Relaxed structures from a DFT study of Ir(hfac) adsorbed on Ir(111)

They can include metastable forms and reference structures, such as a clean host or a free molecule. Learned potentials proposed many of the starting structures, and made any amorphous part.

A slab (C5F6HIr151O2), relaxed in rev-vdW-DF2 with the first 100 atoms held:
165
Lattice="13.643 0 0 -6.8215 11.8152 0 0 0 30" pbc="T T F"
Ir 1.364 0.788 6
Ir 4.093 0.788 6
Ir 6.821 0.788 6
Ir 9.55 0.788 6
Ir 12.279 0.788 6
Ir 0 3.151 6
Ir 2.729 3.151 6
Ir 5.457 3.151 6
Ir 8.186 3.151 6
Ir 10.914 3.151 6
Ir -1.364 5.514 6
Ir 1.364 5.514 6
Ir 4.093 5.514 6
Ir 6.822 5.514 6
Ir 9.55 5.514 6
Ir -2.729 7.877 6
Ir 0 7.877 6
Ir 2.729 7.877 6
Ir 5.457 7.877 6
Ir 8.186 7.877 6
Ir -4.093 10.24 6
Ir -1.364 10.24 6
Ir 1.364 10.24 6
Ir 4.093 10.24 6
Ir 6.822 10.24 6
Ir 0 0 8.228
Ir 2.729 0 8.228
Ir 5.457 0 8.228
Ir 8.186 0 8.228
Ir 10.914 0 8.228
Ir -1.364 2.363 8.228
Ir 1.364 2.363 8.228
Ir 4.093 2.363 8.228
Ir 6.822 2.363 8.228
Ir 9.55 2.363 8.228
Ir -2.729 4.726 8.228
Ir 0 4.726 8.228
Ir 2.729 4.726 8.228
Ir 5.457 4.726 8.228
Ir 8.186 4.726 8.228
Ir -4.093 7.089 8.228
Ir -1.364 7.089 8.228
Ir 1.364 7.089 8.228
Ir 4.093 7.089 8.228
Ir 6.821 7.089 8.228
Ir -5.457 9.452 8.228
Ir -2.729 9.452 8.228
Ir 0 9.452 8.228
Ir 2.729 9.452 8.228
Ir 5.457 9.452 8.228
Ir 0 1.575 10.456
Ir 2.729 1.575 10.456
Ir 5.457 1.575 10.456
Ir 8.186 1.575 10.456
Ir 10.914 1.575 10.456
Ir -1.364 3.938 10.456
Ir 1.364 3.938 10.456
Ir 4.093 3.938 10.456
Ir 6.822 3.938 10.456
Ir 9.55 3.938 10.456
Ir -2.729 6.301 10.456
Ir 0 6.301 10.456
Ir 2.729 6.301 10.456
Ir 5.457 6.301 10.456
Ir 8.186 6.301 10.456
Ir -4.093 8.665 10.456
Ir -1.364 8.665 10.456
Ir 1.364 8.665 10.456
Ir 4.093 8.665 10.456
Ir 6.821 8.665 10.456
Ir -5.457 11.027 10.456
Ir -2.729 11.027 10.456
Ir 0 11.027 10.456
Ir 2.729 11.027 10.456
Ir 5.457 11.027 10.456
Ir 1.364 0.788 12.684
Ir 4.093 0.788 12.684
Ir 6.821 0.788 12.684
Ir 9.55 0.788 12.684
Ir 12.279 0.788 12.684
Ir 0 3.151 12.684
Ir 2.729 3.151 12.684
Ir 5.457 3.151 12.684
Ir 8.186 3.151 12.684
Ir 10.914 3.151 12.684
Ir -1.364 5.514 12.684
Ir 1.364 5.514 12.684
Ir 4.093 5.514 12.684
Ir 6.822 5.514 12.684
Ir 9.55 5.514 12.684
Ir -2.729 7.877 12.684
Ir 0 7.877 12.684
Ir 2.729 7.877 12.684
Ir 5.457 7.877 12.684
Ir 8.186 7.877 12.684
Ir -4.093 10.24 12.684
Ir -1.364 10.24 12.684
Ir 1.364 10.24 12.684
Ir 4.093 10.24 12.684
Ir 6.822 10.24 12.684
Ir 10.916 0 14.903
Ir -1.363 2.361 14.901
Ir 1.366 2.367 14.902
Ir 4.093 2.361 14.901
Ir 6.823 2.361 14.901
Ir 9.552 2.361 14.901
Ir -2.726 4.724 14.9
Ir 0.003 4.739 14.92
Ir 2.728 4.739 14.921
Ir 5.459 4.726 14.9
Ir 8.187 4.726 14.901
Ir -4.092 7.088 14.902
Ir -1.353 7.09 14.915
Ir 1.367 7.091 14.902
Ir 4.085 7.091 14.915
Ir 6.823 7.088 14.903
Ir -2.723 9.448 14.899
Ir 0.005 9.441 14.911
Ir 2.729 9.441 14.911
Ir 5.457 9.45 14.9
Ir -5.455 9.452 14.9
Ir -6.818 11.813 14.899
Ir -4.092 11.812 14.899
Ir -1.363 11.814 14.903
Ir 1.367 11.813 14.9
Ir -0.004 1.563 17.089
Ir 2.732 1.563 17.089
Ir 5.461 1.575 17.085
Ir 8.187 1.585 17.086
Ir 10.914 1.576 17.084
Ir -1.371 3.924 17.091
Ir 1.363 3.9 17.084
Ir 4.099 3.926 17.086
Ir 6.83 3.933 17.087
Ir 9.543 3.933 17.087
Ir -0.08 6.244 17.146
Ir 2.809 6.24 17.148
Ir -2.739 6.302 17.086
Ir 5.467 6.303 17.086
Ir 8.188 6.299 17.086
Ir -4.098 8.665 17.088
Ir -1.387 8.681 17.085
Ir 4.119 8.684 17.086
Ir 6.828 8.665 17.089
Ir -5.456 11.024 17.083
Ir -2.734 11.032 17.087
Ir -0.001 11.03 17.09
Ir 2.732 11.033 17.093
Ir 5.463 11.033 17.089
Ir 1.366 8.777 17.153
Ir 1.361 7.029 18.996
O 1.437 5.533 20.397
O 1.291 8.339 20.556
C 1.432 5.636 21.666
C 1.311 8.062 21.811
F 0.448 3.507 22.009
F 2.63 3.62 22.016
C 1.501 4.269 22.369
C 1.375 6.814 22.417
F 0.136 10.034 22.402
F 2.32 10.121 22.407
C 1.257 9.335 22.673
H 1.382 6.753 23.501
F 1.49 4.391 23.714
F 1.265 9.053 23.995

A slab (C5F6HIr151O2), relaxed in rev-vdW-DF2 with the first 100 atoms held:
165
Lattice="13.643 0 0 -6.8215 11.8152 0 0 0 30" pbc="T T F"
Ir 1.364 0.788 6
Ir 4.093 0.788 6
Ir 6.821 0.788 6
Ir 9.55 0.788 6
Ir 12.279 0.788 6
Ir 0 3.151 6
Ir 2.729 3.151 6
Ir 5.457 3.151 6
Ir 8.186 3.151 6
Ir 10.914 3.151 6
Ir -1.364 5.514 6
Ir 1.364 5.514 6
Ir 4.093 5.514 6
Ir 6.822 5.514 6
Ir 9.55 5.514 6
Ir -2.729 7.877 6
Ir 0 7.877 6
Ir 2.729 7.877 6
Ir 5.457 7.877 6
Ir 8.186 7.877 6
Ir -4.093 10.24 6
Ir -1.364 10.24 6
Ir 1.364 10.24 6
Ir 4.093 10.24 6
Ir 6.822 10.24 6
Ir 0 0 8.228
Ir 2.729 0 8.228
Ir 5.457 0 8.228
Ir 8.186 0 8.228
Ir 10.914 0 8.228
Ir -1.364 2.363 8.228
Ir 1.364 2.363 8.228
Ir 4.093 2.363 8.228
Ir 6.822 2.363 8.228
Ir 9.55 2.363 8.228
Ir -2.729 4.726 8.228
Ir 0 4.726 8.228
Ir 2.729 4.726 8.228
Ir 5.457 4.726 8.228
Ir 8.186 4.726 8.228
Ir -4.093 7.089 8.228
Ir -1.364 7.089 8.228
Ir 1.364 7.089 8.228
Ir 4.093 7.089 8.228
Ir 6.821 7.089 8.228
Ir -5.457 9.452 8.228
Ir -2.729 9.452 8.228
Ir 0 9.452 8.228
Ir 2.729 9.452 8.228
Ir 5.457 9.452 8.228
Ir 0 1.575 10.456
Ir 2.729 1.575 10.456
Ir 5.457 1.575 10.456
Ir 8.186 1.575 10.456
Ir 10.914 1.575 10.456
Ir -1.364 3.938 10.456
Ir 1.364 3.938 10.456
Ir 4.093 3.938 10.456
Ir 6.822 3.938 10.456
Ir 9.55 3.938 10.456
Ir -2.729 6.301 10.456
Ir 0 6.301 10.456
Ir 2.729 6.301 10.456
Ir 5.457 6.301 10.456
Ir 8.186 6.301 10.456
Ir -4.093 8.665 10.456
Ir -1.364 8.665 10.456
Ir 1.364 8.665 10.456
Ir 4.093 8.665 10.456
Ir 6.821 8.665 10.456
Ir -5.457 11.027 10.456
Ir -2.729 11.027 10.456
Ir 0 11.027 10.456
Ir 2.729 11.027 10.456
Ir 5.457 11.027 10.456
Ir 1.364 0.788 12.684
Ir 4.093 0.788 12.684
Ir 6.821 0.788 12.684
Ir 9.55 0.788 12.684
Ir 12.279 0.788 12.684
Ir 0 3.151 12.684
Ir 2.729 3.151 12.684
Ir 5.457 3.151 12.684
Ir 8.186 3.151 12.684
Ir 10.914 3.151 12.684
Ir -1.364 5.514 12.684
Ir 1.364 5.514 12.684
Ir 4.093 5.514 12.684
Ir 6.822 5.514 12.684
Ir 9.55 5.514 12.684
Ir -2.729 7.877 12.684
Ir 0 7.877 12.684
Ir 2.729 7.877 12.684
Ir 5.457 7.877 12.684
Ir 8.186 7.877 12.684
Ir -4.093 10.24 12.684
Ir -1.364 10.24 12.684
Ir 1.364 10.24 12.684
Ir 4.093 10.24 12.684
Ir 6.822 10.24 12.684
Ir 5.458 -0.001 14.9
Ir 10.916 0 14.902
Ir -1.364 2.361 14.902
Ir 1.365 2.365 14.902
Ir 4.094 2.362 14.903
Ir 6.822 2.362 14.9
Ir 9.552 2.362 14.902
Ir -2.726 4.724 14.9
Ir 0.008 4.731 14.914
Ir 2.723 4.733 14.912
Ir 5.458 4.725 14.9
Ir 8.187 4.726 14.9
Ir -4.092 7.089 14.9
Ir -1.35 7.082 14.919
Ir 1.37 7.086 14.902
Ir 4.084 7.091 14.912
Ir 6.823 7.089 14.903
Ir -2.721 9.448 14.9
Ir 0.014 9.443 14.919
Ir 2.729 9.442 14.913
Ir -5.455 9.452 14.899
Ir 5.456 9.45 14.901
Ir -6.819 11.814 14.899
Ir -4.092 11.813 14.899
Ir 1.367 11.814 14.899
Ir -0.003 1.569 17.089
Ir 2.73 1.567 17.088
Ir 5.461 1.575 17.085
Ir 8.185 1.584 17.086
Ir 10.914 1.575 17.086
Ir -1.37 3.926 17.089
Ir 1.367 3.905 17.088
Ir 4.093 3.935 17.088
Ir 6.833 3.932 17.087
Ir 9.543 3.935 17.086
Ir -2.741 6.3 17.087
Ir -0.09 6.26 17.144
Ir 5.46 6.303 17.088
Ir 8.188 6.299 17.085
Ir -4.104 8.667 17.087
Ir -1.392 8.681 17.082
Ir 4.123 8.679 17.088
Ir 6.829 8.667 17.088
Ir 1.355 8.765 17.144
Ir -5.456 11.027 17.082
Ir -2.736 11.036 17.087
Ir -0.005 11.039 17.087
Ir 2.736 11.039 17.089
Ir 5.461 11.033 17.089
Ir 2.824 6.245 17.159
Ir 1.311 7.117 18.994
O -0.01 7.917 20.355
O 2.383 6.445 20.587
C 0.043 7.87 21.625
C 2.108 6.596 21.834
F -2.304 7.999 21.927
F -1.188 9.877 21.907
C -1.145 8.585 22.292
C 1.027 7.254 22.406
F 3.228 4.608 22.472
F 4.38 6.465 22.496
C 3.165 5.93 22.732
H 0.945 7.291 23.488
F -1.063 8.55 23.64
F 2.886 6.086 24.045

A slab (C5F6HIr151O2), relaxed in rev-vdW-DF2 with the first 100 atoms held:
165
Lattice="13.643 0 0 -6.8215 11.8152 0 0 0 30" pbc="T T F"
Ir 1.364 0.788 6
Ir 4.093 0.788 6
Ir 6.821 0.788 6
Ir 9.55 0.788 6
Ir 12.279 0.788 6
Ir 0 3.151 6
Ir 2.729 3.151 6
Ir 5.457 3.151 6
Ir 8.186 3.151 6
Ir 10.914 3.151 6
Ir -1.364 5.514 6
Ir 1.364 5.514 6
Ir 4.093 5.514 6
Ir 6.822 5.514 6
Ir 9.55 5.514 6
Ir -2.729 7.877 6
Ir 0 7.877 6
Ir 2.729 7.877 6
Ir 5.457 7.877 6
Ir 8.186 7.877 6
Ir -4.093 10.24 6
Ir -1.364 10.24 6
Ir 1.364 10.24 6
Ir 4.093 10.24 6
Ir 6.822 10.24 6
Ir 0 0 8.228
Ir 2.729 0 8.228
Ir 5.457 0 8.228
Ir 8.186 0 8.228
Ir 10.914 0 8.228
Ir -1.364 2.363 8.228
Ir 1.364 2.363 8.228
Ir 4.093 2.363 8.228
Ir 6.822 2.363 8.228
Ir 9.55 2.363 8.228
Ir -2.729 4.726 8.228
Ir 0 4.726 8.228
Ir 2.729 4.726 8.228
Ir 5.457 4.726 8.228
Ir 8.186 4.726 8.228
Ir -4.093 7.089 8.228
Ir -1.364 7.089 8.228
Ir 1.364 7.089 8.228
Ir 4.093 7.089 8.228
Ir 6.821 7.089 8.228
Ir -5.457 9.452 8.228
Ir -2.729 9.452 8.228
Ir 0 9.452 8.228
Ir 2.729 9.452 8.228
Ir 5.457 9.452 8.228
Ir 0 1.575 10.456
Ir 2.729 1.575 10.456
Ir 5.457 1.575 10.456
Ir 8.186 1.575 10.456
Ir 10.914 1.575 10.456
Ir -1.364 3.938 10.456
Ir 1.364 3.938 10.456
Ir 4.093 3.938 10.456
Ir 6.822 3.938 10.456
Ir 9.55 3.938 10.456
Ir -2.729 6.301 10.456
Ir 0 6.301 10.456
Ir 2.729 6.301 10.456
Ir 5.457 6.301 10.456
Ir 8.186 6.301 10.456
Ir -4.093 8.665 10.456
Ir -1.364 8.665 10.456
Ir 1.364 8.665 10.456
Ir 4.093 8.665 10.456
Ir 6.821 8.665 10.456
Ir -5.457 11.027 10.456
Ir -2.729 11.027 10.456
Ir 0 11.027 10.456
Ir 2.729 11.027 10.456
Ir 5.457 11.027 10.456
Ir 1.364 0.788 12.684
Ir 4.093 0.788 12.684
Ir 6.821 0.788 12.684
Ir 9.55 0.788 12.684
Ir 12.279 0.788 12.684
Ir 0 3.151 12.684
Ir 2.729 3.151 12.684
Ir 5.457 3.151 12.684
Ir 8.186 3.151 12.684
Ir 10.914 3.151 12.684
Ir -1.364 5.514 12.684
Ir 1.364 5.514 12.684
Ir 4.093 5.514 12.684
Ir 6.822 5.514 12.684
Ir 9.55 5.514 12.684
Ir -2.729 7.877 12.684
Ir 0 7.877 12.684
Ir 2.729 7.877 12.684
Ir 5.457 7.877 12.684
Ir 8.186 7.877 12.684
Ir -4.093 10.24 12.684
Ir -1.364 10.24 12.684
Ir 1.364 10.24 12.684
Ir 4.093 10.24 12.684
Ir 6.822 10.24 12.684
Ir 0.002 0 14.903
Ir -1.363 2.361 14.901
Ir 1.366 2.361 14.901
Ir 4.094 2.367 14.902
Ir 6.822 2.361 14.902
Ir 9.552 2.361 14.901
Ir -2.727 4.726 14.901
Ir 0.002 4.724 14.9
Ir 2.731 4.738 14.92
Ir 5.457 4.739 14.92
Ir 8.187 4.726 14.9
Ir -4.091 7.088 14.903
Ir -1.364 7.088 14.901
Ir 1.376 7.088 14.917
Ir 4.096 7.09 14.902
Ir 6.814 7.092 14.913
Ir 0.006 9.448 14.899
Ir 2.735 9.442 14.912
Ir 5.458 9.44 14.911
Ir -5.457 9.45 14.9
Ir -2.726 9.452 14.9
Ir -4.09 11.813 14.899
Ir -1.363 11.812 14.899
Ir 1.366 11.814 14.902
Ir 4.096 11.813 14.9
Ir 0 1.576 17.085
Ir 2.725 1.564 17.089
Ir 5.46 1.563 17.088
Ir 8.189 1.575 17.085
Ir 10.915 1.585 17.086
Ir -1.371 3.934 17.087
Ir 1.358 3.924 17.09
Ir 4.092 3.901 17.085
Ir 6.827 3.927 17.087
Ir 9.559 3.932 17.086
Ir 2.65 6.249 17.145
Ir -2.726 6.299 17.086
Ir -0.011 6.301 17.086
Ir 8.194 6.304 17.086
Ir -4.087 8.665 17.089
Ir -1.371 8.666 17.088
Ir 1.341 8.681 17.084
Ir 6.847 8.683 17.086
Ir -5.452 11.033 17.089
Ir -2.727 11.024 17.083
Ir -0.006 11.033 17.087
Ir 2.727 11.031 17.09
Ir 5.461 11.033 17.092
Ir 5.54 6.237 17.15
Ir 4.091 8.776 17.151
Ir 4.074 7.035 18.996
O 4.348 5.6 20.432
O 3.747 8.346 20.525
C 4.284 5.724 21.698
C 3.762 8.1 21.785
F 3.673 3.463 22.062
F 5.801 3.955 22.129
F 2.267 9.867 22.292
C 4.566 4.403 22.434
C 4.005 6.888 22.421
F 4.406 10.305 22.364
C 3.475 9.363 22.615
H 3.986 6.847 23.506
F 4.49 4.546 23.776
F 3.482 9.11 23.942

A slab (C5F6HIr151O2), relaxed in rev-vdW-DF2 with the first 100 atoms held:
165
Lattice="13.643 0 0 -6.8215 11.8152 0 0 0 30" pbc="T T F"
Ir 1.364 0.788 6
Ir 4.093 0.788 6
Ir 6.821 0.788 6
Ir 9.55 0.788 6
Ir 12.279 0.788 6
Ir 0 3.151 6
Ir 2.729 3.151 6
Ir 5.457 3.151 6
Ir 8.186 3.151 6
Ir 10.914 3.151 6
Ir -1.364 5.514 6
Ir 1.364 5.514 6
Ir 4.093 5.514 6
Ir 6.822 5.514 6
Ir 9.55 5.514 6
Ir -2.729 7.877 6
Ir 0 7.877 6
Ir 2.729 7.877 6
Ir 5.457 7.877 6
Ir 8.186 7.877 6
Ir -4.093 10.24 6
Ir -1.364 10.24 6
Ir 1.364 10.24 6
Ir 4.093 10.24 6
Ir 6.822 10.24 6
Ir 0 0 8.228
Ir 2.729 0 8.228
Ir 5.457 0 8.228
Ir 8.186 0 8.228
Ir 10.914 0 8.228
Ir -1.364 2.363 8.228
Ir 1.364 2.363 8.228
Ir 4.093 2.363 8.228
Ir 6.822 2.363 8.228
Ir 9.55 2.363 8.228
Ir -2.729 4.726 8.228
Ir 0 4.726 8.228
Ir 2.729 4.726 8.228
Ir 5.457 4.726 8.228
Ir 8.186 4.726 8.228
Ir -4.093 7.089 8.228
Ir -1.364 7.089 8.228
Ir 1.364 7.089 8.228
Ir 4.093 7.089 8.228
Ir 6.821 7.089 8.228
Ir -5.457 9.452 8.228
Ir -2.729 9.452 8.228
Ir 0 9.452 8.228
Ir 2.729 9.452 8.228
Ir 5.457 9.452 8.228
Ir 0 1.575 10.456
Ir 2.729 1.575 10.456
Ir 5.457 1.575 10.456
Ir 8.186 1.575 10.456
Ir 10.914 1.575 10.456
Ir -1.364 3.938 10.456
Ir 1.364 3.938 10.456
Ir 4.093 3.938 10.456
Ir 6.822 3.938 10.456
Ir 9.55 3.938 10.456
Ir -2.729 6.301 10.456
Ir 0 6.301 10.456
Ir 2.729 6.301 10.456
Ir 5.457 6.301 10.456
Ir 8.186 6.301 10.456
Ir -4.093 8.665 10.456
Ir -1.364 8.665 10.456
Ir 1.364 8.665 10.456
Ir 4.093 8.665 10.456
Ir 6.821 8.665 10.456
Ir -5.457 11.027 10.456
Ir -2.729 11.027 10.456
Ir 0 11.027 10.456
Ir 2.729 11.027 10.456
Ir 5.457 11.027 10.456
Ir 1.364 0.788 12.684
Ir 4.093 0.788 12.684
Ir 6.821 0.788 12.684
Ir 9.55 0.788 12.684
Ir 12.279 0.788 12.684
Ir 0 3.151 12.684
Ir 2.729 3.151 12.684
Ir 5.457 3.151 12.684
Ir 8.186 3.151 12.684
Ir 10.914 3.151 12.684
Ir -1.364 5.514 12.684
Ir 1.364 5.514 12.684
Ir 4.093 5.514 12.684
Ir 6.822 5.514 12.684
Ir 9.55 5.514 12.684
Ir -2.729 7.877 12.684
Ir 0 7.877 12.684
Ir 2.729 7.877 12.684
Ir 5.457 7.877 12.684
Ir 8.186 7.877 12.684
Ir -4.093 10.24 12.684
Ir -1.364 10.24 12.684
Ir 1.364 10.24 12.684
Ir 4.093 10.24 12.684
Ir 6.822 10.24 12.684
Ir 2.73 -0.001 14.9
Ir 8.188 0 14.902
Ir -1.363 2.365 14.901
Ir 1.365 2.362 14.903
Ir 4.094 2.362 14.9
Ir 6.824 2.362 14.902
Ir 9.551 2.361 14.902
Ir -2.72 4.731 14.914
Ir -0.006 4.733 14.912
Ir 2.73 4.725 14.9
Ir 5.458 4.726 14.9
Ir 8.189 4.724 14.9
Ir -4.078 7.082 14.919
Ir -1.359 7.086 14.902
Ir 1.355 7.091 14.912
Ir 4.094 7.089 14.903
Ir 6.823 7.089 14.9
Ir -5.45 9.448 14.9
Ir -2.715 9.443 14.919
Ir 0 9.442 14.913
Ir 2.727 9.45 14.901
Ir 5.46 9.452 14.899
Ir -6.82 11.813 14.899
Ir -1.361 11.814 14.9
Ir 4.095 11.814 14.899
Ir 0.002 1.567 17.088
Ir 2.732 1.575 17.085
Ir 5.457 1.584 17.086
Ir 8.186 1.575 17.086
Ir 10.911 1.569 17.089
Ir -1.362 3.905 17.088
Ir 1.365 3.935 17.088
Ir 4.104 3.932 17.087
Ir 6.814 3.935 17.086
Ir 9.544 3.926 17.089
Ir -2.82 6.26 17.144
Ir 2.732 6.303 17.088
Ir 5.46 6.298 17.085
Ir 8.174 6.3 17.087
Ir -4.121 8.681 17.082
Ir 1.394 8.679 17.088
Ir 4.1 8.667 17.088
Ir 6.81 8.667 17.087
Ir -1.374 8.764 17.145
Ir -5.465 11.036 17.087
Ir -2.733 11.038 17.087
Ir 0.008 11.039 17.089
Ir 2.733 11.033 17.089
Ir 5.458 11.027 17.082
Ir 0.096 6.246 17.158
Ir -1.417 7.115 18.994
O -2.743 7.884 20.365
O -0.327 6.449 20.578
C -2.687 7.826 21.634
C -0.599 6.587 21.827
F 8.607 7.934 21.927
F -3.93 9.818 21.955
C -3.882 8.518 22.311
C -1.69 7.221 22.408
F 0.552 4.612 22.451
F 1.679 6.484 22.472
C 0.473 5.933 22.715
H -1.77 7.247 23.49
F -3.808 8.454 23.659
F 0.202 6.081 24.031
